Relaxed structures: P63/mmc Ru(0001) on P63/m Si3N4(10-10)

14 cells of Ru(0001) on 4 of Si3N4(10-10), with [5-720] along [1-216]; the film is strained by +2.4% and −2.4% in the plane and +0.2% along its normal. The learned potential PET-MAD placed the film on the substrate, for up to three pairs of terminations. DFT then relaxed up to 6 Å on each side of the interface, with the rest of the substrate held and the rest of the film rigid, and the same atoms of each slab alone.

The strained slab of P63/mmc Ru(0001) alone (Ru84), relaxed in r2SCAN+rVV10:
84
Lattice="5.8054 7.5971 0 -5.8054 7.5971 0 0 0 24" pbc="T T F"
Ru 1.262 1.658 6.74
Ru -1.226 2.744 6.74
Ru 0.847 4.372 6.74
Ru -1.641 5.457 6.74
Ru 2.921 6 6.74
Ru -4.129 6.542 6.74
Ru 0.433 7.085 6.74
Ru 4.994 7.628 6.74
Ru -2.056 8.17 6.74
Ru 2.506 8.713 6.74
Ru 0.018 9.798 6.74
Ru -2.47 10.883 6.74
Ru 2.091 11.426 6.74
Ru -0.397 12.511 6.74
Ru -0.289 1.5 8.783
Ru 1.784 3.128 8.783
Ru -0.704 4.213 8.783
Ru -3.192 5.298 8.783
Ru 1.369 5.841 8.783
Ru -1.119 6.926 8.783
Ru 3.442 7.469 8.783
Ru -3.607 8.012 8.783
Ru 0.955 8.554 8.783
Ru -1.534 9.64 8.783
Ru 3.028 10.182 8.783
Ru 0.54 11.268 8.783
Ru -1.948 12.353 8.783
Ru 0.125 13.981 8.783
Ru 1.254 1.662 10.915
Ru -1.234 2.747 10.915
Ru 0.839 4.375 10.915
Ru -1.649 5.46 10.915
Ru 2.912 6.003 10.915
Ru -4.137 6.546 10.915
Ru 0.424 7.088 10.915
Ru 4.986 7.631 10.915
Ru -2.064 8.174 10.915
Ru 2.498 8.716 10.915
Ru 0.01 9.802 10.915
Ru -2.478 10.887 10.915
Ru 2.083 11.429 10.915
Ru -0.405 12.515 10.915
Ru -0.286 1.5 13.059
Ru 1.787 3.128 13.059
Ru -0.701 4.213 13.059
Ru -3.189 5.298 13.059
Ru 1.372 5.841 13.059
Ru -1.116 6.926 13.059
Ru 3.446 7.469 13.059
Ru -3.604 8.011 13.059
Ru 0.958 8.554 13.059
Ru -1.53 9.639 13.059
Ru 3.031 10.182 13.059
Ru 0.543 11.267 13.059
Ru -1.945 12.353 13.059
Ru 0.128 13.981 13.059
Ru 1.248 1.672 15.21
Ru -1.24 2.757 15.21
Ru 0.833 4.385 15.21
Ru -1.655 5.47 15.21
Ru 2.907 6.013 15.21
Ru -4.143 6.555 15.21
Ru 0.419 7.098 15.21
Ru 4.98 7.641 15.21
Ru -2.069 8.183 15.21
Ru 2.492 8.726 15.21
Ru 0.004 9.811 15.21
Ru -2.484 10.897 15.21
Ru 2.078 11.439 15.21
Ru -0.411 12.525 15.21
Ru -0.296 1.511 17.268
Ru 1.777 3.139 17.268
Ru -0.711 4.224 17.268
Ru -3.199 5.31 17.268
Ru 1.362 5.852 17.268
Ru -1.126 6.938 17.268
Ru 3.436 7.48 17.268
Ru -3.614 8.023 17.268
Ru 0.948 8.566 17.268
Ru -1.54 9.651 17.268
Ru 3.021 10.193 17.268
Ru 0.533 11.279 17.268
Ru -1.955 12.364 17.268
Ru 0.118 13.992 17.268
